Relaxed structures: P63/mcm Ti5Si3(10-10) on Pbcn CaNb2O6(010)

2 cells of Ti5Si3(10-10) on 1 of CaNb2O6(010), with [0001] along [001]; the film is strained by +2.0% and +0.7% in the plane and −0.6% along its normal. The learned potential PET-MAD placed the film on the substrate, for up to three pairs of terminations. DFT then relaxed up to 6 Å on each side of the interface, with the rest of the substrate held and the rest of the film rigid, and the same atoms of each slab alone.

The interface (14 Ca, 28 Nb, 84 O, 24 Si and 40 Ti atoms), relaxed in r2SCAN+rVV10:
190
Lattice="5.2063 0 0 0 14.9812 0 0 0 44.8" pbc="T T F"
O 0.32 1.59 6.514
O 2.274 13.392 6.516
O 4.796 6.008 6.76
O 3.007 8.973 6.756
O 2.954 3.638 6.954
O 4.852 11.348 6.953
Nb 1.454 2.492 7.538
Ca 1.3 7.485 7.524
Nb 1.143 12.488 7.544
Ca 3.902 14.978 7.717
Nb 4.035 4.93 7.941
Nb 3.771 10.048 7.937
O 0.427 3.802 8.458
O 2.174 11.177 8.458
O 2.224 1.213 8.551
O 2.556 5.975 8.607
O 0.049 9.008 8.6
O 0.377 13.768 8.557
O 2.627 8.95 9.448
O 5.184 6.03 9.45
O 4.765 1.37 9.579
O 3.041 13.609 9.576
O 3.139 3.835 9.851
O 4.67 11.148 9.851
Nb 1.456 5.067 10.159
Nb 1.146 9.915 10.156
Ca 1.302 -0.001 10.361
Ca 3.904 7.488 10.676
Nb 4.148 2.488 10.833
Nb 3.663 12.495 10.832
O 0.608 3.67 11.19
O 1.998 11.311 11.187
O 2.091 6.205 11.375
O 0.514 8.775 11.372
O 2.679 1.481 11.541
O 5.131 13.501 11.542
O 0.059 1.481 12.318
O 2.544 13.5 12.318
O 4.716 6.162 12.47
O 3.093 8.819 12.47
O 3.25 3.636 12.72
O 4.56 11.345 12.72
Nb 1.562 2.472 13.003
Nb 1.041 12.509 13.003
Ca 1.302 7.491 13.216
Ca 3.905 0 13.509
Nb 4.165 5.018 13.723
Nb 3.644 9.963 13.723
O 0.647 3.854 14.006
O 1.956 11.127 14.006
O 2.113 1.329 14.255
O 0.49 13.652 14.255
O 2.663 6.01 14.407
O 5.147 8.972 14.407
O 0.059 6.01 15.186
O 2.544 8.972 15.186
O 4.716 1.329 15.338
O 3.093 13.652 15.338
O 3.25 3.854 15.588
O 4.56 11.127 15.588
Nb 1.562 5.018 15.871
Nb 1.041 9.963 15.871
Ca 1.302 0 16.084
Ca 3.905 7.491 16.378
Nb 4.165 2.472 16.591
Nb 3.644 12.509 16.591
O 0.647 3.636 16.874
O 1.956 11.345 16.874
O 2.113 6.162 17.124
O 0.49 8.819 17.124
O 2.663 1.481 17.276
O 5.147 13.5 17.276
O 0.059 1.481 18.055
O 2.544 13.5 18.055
O 4.716 6.162 18.207
O 3.093 8.819 18.207
O 3.25 3.636 18.456
O 4.56 11.345 18.456
Nb 1.562 2.472 18.739
Nb 1.041 12.509 18.739
Ca 1.302 7.491 18.953
Ca 3.905 0 19.246
Nb 4.165 5.018 19.459
Nb 3.644 9.963 19.459
O 0.647 3.854 19.742
O 1.956 11.127 19.742
O 2.113 1.329 19.992
O 0.49 13.652 19.992
O 2.663 6.01 20.144
O 5.147 8.972 20.144
O 0.079 6.021 20.933
O 2.547 8.992 20.966
O 3.121 13.684 21.006
O 4.758 1.36 21.066
O 4.559 11.172 21.199
O 3.26 3.891 21.372
Nb 0.998 10.02 21.553
Nb 1.598 5.075 21.654
Ca 1.333 14.936 21.822
Ca 3.96 7.474 22.074
Nb 4.177 2.457 22.334
Nb 3.636 12.542 22.313
O 1.954 11.29 22.649
O 0.654 3.726 22.709
O 0.404 8.893 22.827
O 2.175 6.239 22.89
O 2.711 1.449 23.002
O 5.091 13.586 23.064
O 2.386 13.544 23.605
O 0.079 1.483 23.785
O 4.496 11.386 23.836
O 4.859 6.388 24.066
O 3.304 3.606 24.262
Nb 1.556 2.569 24.382
Nb 1.034 12.283 24.409
Ca 1.121 7.941 24.714
Ca 3.925 14.831 24.673
Nb 4.303 5.038 25.122
O 3.173 8.722 25.257
O 0.676 10.385 25.463
O 0.787 3.983 25.625
Nb 3.765 10.532 25.551
O 2.152 1.372 25.775
O 2.688 12.292 25.845
O 0.15 13.109 25.889
O 3.009 6.07 26.225
Ti 0.563 2.624 27.176
Ti 3.213 8.109 27.168
Ti 2.807 0.759 27.432
Ti 0.425 10.051 27.364
Ti 1.596 5.263 27.494
Ti 1.585 12.868 27.461
Ti 4.173 12.857 27.521
Ti 4.195 5.524 27.857
Si 0.232 0.162 28.068
Si 0.54 7.605 28.054
Si 3.072 10.524 28.138
Si 3.081 3.196 28.186
Si 0.333 3.897 29.432
Si 2.776 6.83 29.494
Si 0.297 11.44 29.476
Si 2.94 14.26 29.495
Ti 1.651 1.61 29.833
Ti 4.288 9.028 29.829
Ti 4.255 1.609 29.892
Ti 1.669 9.142 29.905
Ti 0.282 6.285 30.415
Ti 2.93 11.898 30.373
Ti 0.325 13.802 30.387
Ti 2.958 4.457 30.47
Si 0.372 0.784 31.999
Si 2.949 2.423 32
Ti 0.362 3.454 31.974
Ti 2.938 7.257 31.993
Si 0.336 8.288 32
Si 3.002 9.932 31.995
Ti 0.374 10.97 31.982
Ti 2.963 14.73 31.986
Ti 2.968 4.431 33.598
Ti 0.359 6.282 33.603
Ti 2.968 11.922 33.598
Ti 0.359 13.773 33.603
Ti 1.665 1.611 34.124
Ti 4.267 1.612 34.123
Ti 1.665 9.101 34.124
Ti 4.267 9.102 34.123
Si 0.366 3.877 34.502
Si 2.965 6.834 34.5
Si 0.366 11.368 34.502
Si 2.965 14.325 34.5
Si 0.362 0.147 35.883
Si 2.964 3.076 35.881
Si 0.362 7.638 35.883
Si 2.964 10.566 35.881
Ti 1.664 5.358 36.247
Ti 4.267 5.357 36.242
Ti 1.664 12.848 36.247
Ti 4.267 12.848 36.242
Ti 2.966 0.671 36.791
Ti 0.363 2.553 36.792
Ti 2.966 8.162 36.791
Ti 0.363 10.043 36.792
Ti 2.961 3.642 38.3
Ti 0.363 7.076 38.302
Ti 2.961 11.133 38.3
Ti 0.363 14.567 38.302
Si 0.356 4.499 38.37
Si 2.97 6.22 38.369
Si 0.356 11.989 38.37
Si 2.97 13.711 38.369

The strained slab of P63/mcm Ti5Si3(10-10) alone (24 Si and 40 Ti atoms), relaxed in r2SCAN+rVV10:
64
Lattice="5.2063 0 0 0 14.9812 0 0 0 24" pbc="T T F"
Ti 2.976 0.545 6.537
Ti 0.372 2.658 6.538
Ti 2.976 8.036 6.537
Ti 0.372 10.148 6.538
Si 0.373 0.13 6.885
Si 2.976 3.073 6.882
Si 0.373 7.621 6.885
Si 2.976 10.563 6.882
Ti 1.674 5.346 6.977
Ti 4.277 5.347 6.977
Ti 1.674 12.837 6.977
Ti 4.277 12.837 6.977
Si 0.372 3.921 8.716
Si 2.975 6.773 8.716
Si 0.372 11.411 8.716
Si 2.975 14.263 8.716
Ti 1.674 1.601 8.891
Ti 4.277 1.601 8.891
Ti 1.674 9.092 8.891
Ti 4.277 9.092 8.891
Ti 2.975 4.349 9.454
Ti 0.372 6.344 9.456
Ti 2.975 11.84 9.454
Ti 0.372 13.834 9.456
Si 0.372 0.791 11.094
Si 2.976 2.413 11.093
Ti 0.373 3.426 11.142
Ti 2.975 7.269 11.142
Si 0.372 8.281 11.094
Si 2.976 9.903 11.093
Ti 0.373 10.916 11.142
Ti 2.975 14.76 11.142
Ti 2.978 4.423 12.715
Ti 0.37 6.274 12.72
Ti 2.978 11.913 12.715
Ti 0.37 13.764 12.72
Ti 1.675 1.602 13.241
Ti 4.277 1.603 13.24
Ti 1.675 9.093 13.241
Ti 4.277 9.094 13.24
Si 0.376 3.869 13.618
Si 2.975 6.826 13.617
Si 0.376 11.36 13.618
Si 2.975 14.316 13.617
Si 0.373 0.139 15
Si 2.974 3.067 14.998
Si 0.373 7.63 15
Si 2.974 10.558 14.998
Ti 1.675 5.349 15.363
Ti 4.277 5.348 15.359
Ti 1.675 12.84 15.363
Ti 4.277 12.839 15.359
Ti 2.976 0.663 15.908
Ti 0.373 2.544 15.908
Ti 2.976 8.154 15.908
Ti 0.373 10.035 15.908
Ti 2.971 3.634 17.416
Ti 0.373 7.067 17.418
Ti 2.971 11.124 17.416
Ti 0.373 14.558 17.418
Si 0.367 4.49 17.487
Si 2.98 6.212 17.485
Si 0.367 11.981 17.487
Si 2.98 13.702 17.485

The interface (14 Ca, 28 Nb, 84 O, 24 Si and 40 Ti atoms), relaxed in r2SCAN+rVV10:
190
Lattice="5.2063 0 0 0 14.9812 0 0 0 44.8" pbc="T T F"
O 0.32 1.59 6.519
O 2.274 13.392 6.521
O 4.796 6.008 6.764
O 3.007 8.973 6.761
O 2.954 3.638 6.958
O 4.852 11.348 6.957
Nb 1.454 2.492 7.543
Ca 1.3 7.485 7.529
Nb 1.143 12.488 7.549
Ca 3.902 14.978 7.722
Nb 4.035 4.93 7.946
Nb 3.771 10.048 7.942
O 0.427 3.802 8.463
O 2.174 11.177 8.463
O 2.224 1.213 8.556
O 2.556 5.975 8.611
O 0.049 9.008 8.605
O 0.377 13.768 8.562
O 5.184 6.03 9.455
O 2.627 8.95 9.453
O 4.765 1.37 9.584
O 3.041 13.609 9.581
O 3.139 3.835 9.855
O 4.67 11.148 9.855
Nb 1.456 5.067 10.164
Nb 1.146 9.915 10.16
Ca 1.302 -0.001 10.365
Ca 3.904 7.488 10.681
Nb 4.148 2.488 10.838
Nb 3.663 12.495 10.837
O 0.608 3.67 11.195
O 1.998 11.311 11.192
O 2.091 6.205 11.38
O 0.514 8.775 11.377
O 2.679 1.481 11.546
O 5.131 13.501 11.547
O 0.059 1.481 12.323
O 2.544 13.5 12.323
O 4.716 6.162 12.475
O 3.093 8.819 12.475
O 3.25 3.636 12.725
O 4.56 11.345 12.725
Nb 1.562 2.472 13.008
Nb 1.041 12.509 13.008
Ca 1.302 7.491 13.221
Ca 3.905 0 13.514
Nb 4.165 5.018 13.727
Nb 3.644 9.963 13.727
O 0.647 3.854 14.01
O 1.956 11.127 14.01
O 2.113 1.329 14.26
O 0.49 13.652 14.26
O 2.663 6.01 14.412
O 5.147 8.972 14.412
O 0.059 6.01 15.191
O 2.544 8.972 15.191
O 4.716 1.329 15.343
O 3.093 13.652 15.343
O 3.25 3.854 15.593
O 4.56 11.127 15.593
Nb 1.562 5.018 15.876
Nb 1.041 9.963 15.876
Ca 1.302 0 16.089
Ca 3.905 7.491 16.383
Nb 4.165 2.472 16.596
Nb 3.644 12.509 16.596
O 0.647 3.636 16.879
O 1.956 11.345 16.879
O 2.113 6.162 17.128
O 0.49 8.819 17.128
O 2.663 1.481 17.28
O 5.147 13.5 17.28
O 0.059 1.481 18.059
O 2.544 13.5 18.059
O 4.716 6.162 18.211
O 3.093 8.819 18.211
O 3.25 3.636 18.461
O 4.56 11.345 18.461
Nb 1.562 2.472 18.744
Nb 1.041 12.509 18.744
Ca 1.302 7.491 18.957
Ca 3.905 0 19.251
Nb 4.165 5.018 19.464
Nb 3.644 9.963 19.464
O 0.647 3.854 19.747
O 1.956 11.127 19.747
O 2.113 1.329 19.997
O 0.49 13.652 19.997
O 2.663 6.01 20.148
O 5.147 8.972 20.148
O 0.066 6.012 20.913
O 2.544 8.958 20.938
O 3.092 13.727 21.059
O 4.578 11.169 21.247
O 4.674 1.312 21.274
O 3.219 3.833 21.382
Nb 1.543 4.97 21.644
Nb 1.031 9.942 21.569
Ca 1.369 0.12 21.846
Ca 3.888 7.396 22.125
Nb 3.706 12.562 22.254
Nb 4.125 2.503 22.496
O 1.987 11.393 22.467
O 0.543 3.719 22.633
O 2.096 6.136 22.891
O 0.418 8.893 22.886
O 0.008 13.573 22.999
O 2.615 1.569 23.185
O 2.647 13.438 23.81
O 3.016 8.643 23.911
O 4.584 11.341 23.973
O 0.058 1.657 24.07
O 4.678 6.215 24.075
O 3.056 3.736 24.346
Nb 1.14 12.334 24.28
Ca 1.245 7.45 24.625
Nb 1.617 2.453 24.906
Nb 3.674 9.944 24.935
Ca 4.256 14.774 24.878
O 1.924 10.852 25.088
Nb 3.932 5.158 25.334
O 0.513 4.127 25.507
O 2.423 0.816 25.62
O 0.486 13.12 25.838
O 4.955 8.817 25.962
O 2.853 6.587 26.068
Ti 3.279 7.997 27.339
Ti 0.575 4.087 27.436
Ti 2.723 0.812 27.496
Si 0.148 1.592 27.501
Si 3.148 3.316 27.529
Si 0.627 9.058 27.468
Si 3.195 10.79 27.49
Ti 0.464 12.046 27.488
Ti 3.096 5.259 29.104
Ti 0.452 7.157 29.121
Ti 3.046 12.789 29.076
Ti 0.383 14.643 29.101
Ti 4.433 9.933 29.545
Ti 1.821 10.028 29.545
Ti 1.716 2.466 29.613
Ti 4.323 2.5 29.672
Si 0.498 4.761 29.94
Si 3.059 7.693 29.901
Si 3.006 0.203 29.983
Si 0.438 12.245 29.989
Si 3.117 11.437 31.348
Si 0.456 1.006 31.379
Si 3.025 3.962 31.377
Si 0.517 8.527 31.353
Ti 1.774 6.246 31.72
Ti 4.377 6.237 31.695
Ti 1.758 13.699 31.74
Ti 4.359 13.728 31.732
Ti 3.094 9.03 32.239
Ti 3.048 1.56 32.279
Ti 0.441 3.419 32.263
Ti 0.491 10.905 32.273
Ti 0.465 0.611 33.865
Ti 3.063 4.364 33.865
Si 0.462 5.423 33.865
Si 3.067 7.042 33.864
Ti 0.465 8.102 33.865
Ti 3.063 11.854 33.865
Si 0.462 12.914 33.865
Si 3.067 14.533 33.864
Ti 3.066 1.537 35.454
Ti 0.463 3.434 35.451
Ti 3.066 9.027 35.454
Ti 0.463 10.925 35.451
Ti 1.765 6.231 36.04
Ti 4.368 6.233 36.038
Ti 1.765 13.722 36.04
Ti 4.368 13.724 36.038
Si 0.465 1.045 36.314
Si 3.068 3.928 36.313
Si 0.465 8.536 36.314
Si 3.068 11.418 36.313
Si 3.068 0.203 37.89
Si 0.463 4.77 37.884
Si 3.068 7.694 37.89
Si 0.463 12.261 37.884
Ti 1.765 2.489 38.059
Ti 4.367 2.488 38.058
Ti 1.765 9.98 38.059
Ti 4.367 9.978 38.058
Ti 3.064 5.209 38.484
Ti 0.464 7.256 38.485
Ti 3.064 12.7 38.484
Ti 0.464 14.747 38.485

The strained slab of P63/mcm Ti5Si3(10-10) alone (24 Si and 40 Ti atoms), relaxed in r2SCAN+rVV10:
64
Lattice="5.2063 0 0 0 14.9812 0 0 0 24" pbc="T T F"
Ti 3.265 0.679 6.547
Si 0.66 1.645 6.458
Si 3.276 3.267 6.458
Ti 0.671 4.234 6.547
Ti 3.265 8.169 6.547
Si 0.66 9.136 6.458
Si 3.276 10.758 6.458
Ti 0.671 11.725 6.547
Ti 3.271 5.247 8.059
Ti 0.665 7.156 8.059
Ti 3.271 12.738 8.059
Ti 0.665 14.646 8.059
Ti 1.968 2.456 8.598
Ti 4.571 2.456 8.602
Ti 1.968 9.947 8.598
Ti 4.571 9.946 8.602
Si 3.268 0.167 8.974
Si 0.667 4.745 8.974
Si 3.268 7.657 8.974
Si 0.667 12.236 8.974
Si 0.668 0.988 10.362
Si 3.268 3.924 10.362
Si 0.668 8.479 10.362
Si 3.268 11.414 10.362
Ti 1.968 6.201 10.734
Ti 4.571 6.201 10.733
Ti 1.968 13.692 10.734
Ti 4.571 13.692 10.733
Ti 3.27 1.525 11.273
Ti 0.666 3.387 11.273
Ti 3.27 9.015 11.273
Ti 0.666 10.878 11.273
Ti 0.669 0.579 12.87
Ti 3.267 4.332 12.869
Si 0.666 5.392 12.87
Si 3.271 7.01 12.869
Ti 0.669 8.07 12.87
Ti 3.267 11.823 12.869
Si 0.666 12.882 12.87
Si 3.271 14.501 12.869
Ti 3.27 1.505 14.459
Ti 0.666 3.403 14.456
Ti 3.27 8.996 14.459
Ti 0.666 10.893 14.456
Ti 1.969 6.199 15.045
Ti 4.571 6.201 15.043
Ti 1.969 13.69 15.045
Ti 4.571 13.692 15.043
Si 0.668 1.014 15.319
Si 3.271 3.896 15.318
Si 0.668 8.504 15.319
Si 3.271 11.387 15.318
Si 3.271 0.171 16.895
Si 0.666 4.739 16.889
Si 3.271 7.662 16.895
Si 0.666 12.229 16.889
Ti 1.968 2.458 17.064
Ti 4.571 2.456 17.063
Ti 1.968 9.948 17.064
Ti 4.571 9.947 17.063
Ti 3.268 5.177 17.489
Ti 0.668 7.225 17.489
Ti 3.268 12.668 17.489
Ti 0.668 14.715 17.489

The interface (14 Ca, 28 Nb, 84 O, 24 Si and 40 Ti atoms), relaxed in r2SCAN+rVV10:
190
Lattice="5.2063 0 0 0 14.9812 0 0 0 46.08" pbc="T T F"
O 0.32 1.59 7.096
O 2.274 13.392 7.098
O 4.796 6.008 7.342
O 3.007 8.973 7.338
O 2.954 3.638 7.536
O 4.852 11.348 7.535
Nb 1.454 2.492 8.121
Ca 1.3 7.485 8.106
Nb 1.143 12.488 8.126
Ca 3.902 14.978 8.3
Nb 4.035 4.93 8.523
Nb 3.771 10.048 8.52
O 0.427 3.802 9.04
O 2.174 11.177 9.04
O 2.224 1.213 9.134
O 0.377 13.768 9.139
O 2.556 5.975 9.189
O 0.049 9.008 9.182
O 5.184 6.03 10.033
O 2.627 8.95 10.031
O 4.765 1.37 10.161
O 3.041 13.609 10.158
O 3.139 3.835 10.433
O 4.67 11.148 10.433
Nb 1.456 5.067 10.741
Nb 1.146 9.915 10.738
Ca 1.302 -0.001 10.943
Ca 3.904 7.488 11.259
Nb 4.148 2.488 11.415
Nb 3.663 12.495 11.414
O 0.608 3.67 11.773
O 1.998 11.311 11.77
O 2.091 6.205 11.957
O 0.514 8.775 11.954
O 2.679 1.481 12.124
O 5.131 13.501 12.125
O 0.059 1.481 12.9
O 2.544 13.5 12.9
O 4.716 6.162 13.052
O 3.093 8.819 13.052
O 3.25 3.636 13.302
O 4.56 11.345 13.302
Nb 1.562 2.472 13.585
Nb 1.041 12.509 13.585
Ca 1.302 7.491 13.798
Ca 3.905 0 14.092
Nb 4.165 5.018 14.305
Nb 3.644 9.963 14.305
O 0.647 3.854 14.588
O 1.956 11.127 14.588
O 2.113 1.329 14.838
O 0.49 13.652 14.838
O 2.663 6.01 14.989
O 5.147 8.972 14.989
O 0.059 6.01 15.769
O 2.544 8.972 15.769
O 4.716 1.329 15.921
O 3.093 13.652 15.921
O 3.25 3.854 16.17
O 4.56 11.127 16.17
Nb 1.562 5.018 16.453
Nb 1.041 9.963 16.453
Ca 1.302 0 16.666
Ca 3.905 7.491 16.96
Nb 4.165 2.472 17.173
Nb 3.644 12.509 17.173
O 0.647 3.636 17.456
O 1.956 11.345 17.456
O 2.113 6.162 17.706
O 0.49 8.819 17.706
O 2.663 1.481 17.858
O 5.147 13.5 17.858
O 0.059 1.481 18.637
O 2.544 13.5 18.637
O 4.716 6.162 18.789
O 3.093 8.819 18.789
O 3.25 3.636 19.039
O 4.56 11.345 19.039
Nb 1.562 2.472 19.322
Nb 1.041 12.509 19.322
Ca 1.302 7.491 19.535
Ca 3.905 0 19.828
Nb 4.165 5.018 20.041
Nb 3.644 9.963 20.041
O 0.647 3.854 20.325
O 1.956 11.127 20.325
O 2.113 1.329 20.574
O 0.49 13.652 20.574
O 2.663 6.01 20.726
O 5.147 8.972 20.726
O 0.076 6.011 21.512
O 2.538 8.968 21.524
O 4.714 1.312 21.607
O 3.091 13.676 21.614
O 3.247 3.839 21.87
O 4.554 11.128 21.876
Nb 1.583 5.022 22.177
Nb 1.041 9.975 22.196
Ca 1.286 14.972 22.387
Ca 3.944 7.496 22.724
Nb 4.137 2.417 22.881
Nb 3.657 12.538 22.862
O 1.947 11.381 23.14
O 0.628 3.665 23.24
O 2.183 6.107 23.465
O 0.491 8.899 23.527
O 2.67 1.402 23.622
O 5.104 13.569 23.585
O 0.067 1.477 24.286
O 2.521 13.485 24.315
O 3.191 3.6 24.609
O 4.801 6.275 24.571
O 3.148 8.616 24.586
O 4.673 11.383 24.671
Nb 1.499 2.647 24.945
Nb 1.053 12.486 25.059
Ca 3.846 0.024 25.209
Ca 1.366 7.451 25.284
Nb 3.773 9.944 25.644
Nb 4.056 5.019 25.656
O 2.125 10.99 25.717
O 0.288 3.66 26.19
O 0.404 14.026 26.15
O 2.445 5.618 26.49
O 1.746 1.676 26.672
O 0.158 9.725 26.967
Ti 1.848 3.66 27.721
Ti 1.871 11.054 27.687
Si 0.715 13.301 27.68
Si 3.395 1.316 27.761
Si 0.202 6.034 27.845
Si 2.95 8.702 27.858
Ti 4.539 3.569 28.121
Ti 0.757 0.904 28.271
Ti 2.911 6.269 28.323
Ti 4.475 11.032 28.283
Ti 0.384 8.396 28.535
Ti 3.152 13.976 28.778
Si 0.737 2.733 30.084
Si 3.012 4.401 30.085
Ti 3.229 1.73 30.182
Ti 0.486 5.4 30.188
Ti 3.211 9.245 30.221
Si 0.701 10.263 30.202
Si 2.946 11.883 30.151
Ti 0.411 12.986 30.15
Ti 0.575 0.723 31.705
Ti 3.14 6.376 31.744
Ti 0.567 8.237 31.758
Ti 3.13 13.857 31.777
Ti 4.464 3.55 32.188
Ti 4.439 11.064 32.219
Ti 1.862 3.553 32.29
Ti 1.848 11.05 32.331
Si 3.152 1.284 32.664
Si 0.552 5.825 32.665
Si 3.152 8.775 32.664
Si 0.552 13.315 32.665
Si 0.551 2.079 34.043
Si 3.153 5.031 34.041
Si 0.551 9.57 34.043
Si 3.153 12.521 34.041
Ti 1.853 7.301 34.418
Ti 4.455 7.301 34.419
Ti 1.853 14.792 34.418
Ti 4.455 14.792 34.419
Ti 3.151 2.632 34.946
Ti 0.549 4.478 34.947
Ti 3.151 10.123 34.946
Ti 0.549 11.968 34.947
Si 3.153 0.652 36.544
Ti 0.55 1.686 36.519
Ti 3.152 5.425 36.518
Si 0.551 6.46 36.546
Si 3.153 8.142 36.544
Ti 0.55 9.177 36.519
Ti 3.152 12.916 36.518
Si 0.551 13.95 36.546
Ti 3.158 2.606 38.187
Ti 0.552 4.509 38.192
Ti 3.158 10.097 38.187
Ti 0.552 11.999 38.192
Ti 1.851 7.305 38.646
Ti 4.452 7.302 38.643
Ti 1.851 14.795 38.646
Ti 4.452 14.792 38.643
Si 0.548 2.058 39.041
Si 3.151 5.056 39.04
Si 0.548 9.549 39.041
Si 3.151 12.547 39.04

The strained slab of P63/mcm Ti5Si3(10-10) alone (24 Si and 40 Ti atoms), relaxed in r2SCAN+rVV10:
64
Lattice="5.2063 0 0 0 14.9812 0 0 0 25.6" pbc="T T F"
Si 3.185 1.25 7.097
Si 0.582 5.777 7.098
Si 3.187 8.741 7.097
Si 0.58 13.267 7.098
Ti 1.883 3.513 7.488
Ti 4.486 3.514 7.489
Ti 1.883 11.003 7.486
Ti 4.486 11.005 7.491
Ti 0.581 0.714 7.953
Ti 3.185 6.312 7.953
Ti 0.582 8.205 7.953
Ti 3.185 13.803 7.953
Ti 3.184 1.675 9.621
Si 0.581 2.669 9.589
Si 3.184 4.357 9.589
Ti 0.58 5.351 9.621
Ti 3.186 9.166 9.621
Si 0.585 10.159 9.589
Si 3.181 11.848 9.589
Ti 0.579 12.841 9.621
Ti 0.581 0.69 11.208
Ti 3.185 6.335 11.209
Ti 0.581 8.18 11.209
Ti 3.185 13.826 11.209
Ti 1.883 3.512 11.727
Ti 4.486 3.512 11.727
Ti 1.883 11.003 11.729
Ti 4.486 11.003 11.726
Si 3.183 1.241 12.111
Si 0.583 5.782 12.113
Si 3.183 8.732 12.111
Si 0.583 13.273 12.113
Si 0.582 2.037 13.49
Si 3.184 4.988 13.489
Si 0.582 9.527 13.49
Si 3.184 12.478 13.489
Ti 1.883 7.258 13.866
Ti 4.485 7.258 13.866
Ti 1.883 14.749 13.866
Ti 4.485 14.749 13.866
Ti 3.182 2.59 14.394
Ti 0.58 4.435 14.394
Ti 3.182 10.08 14.394
Ti 0.58 11.925 14.394
Si 3.183 0.609 15.992
Ti 0.581 1.644 15.967
Ti 3.183 5.382 15.965
Si 0.582 6.417 15.993
Si 3.183 8.099 15.992
Ti 0.581 9.134 15.967
Ti 3.183 12.873 15.965
Si 0.582 13.907 15.993
Ti 3.188 2.563 17.634
Ti 0.583 4.466 17.64
Ti 3.188 10.054 17.634
Ti 0.583 11.956 17.64
Ti 1.882 7.262 18.093
Ti 4.483 7.259 18.091
Ti 4.483 14.749 18.091
Ti 1.882 14.752 18.093
Si 0.579 2.016 18.488
Si 3.182 5.014 18.487
Si 0.579 9.506 18.488
Si 3.182 12.504 18.487
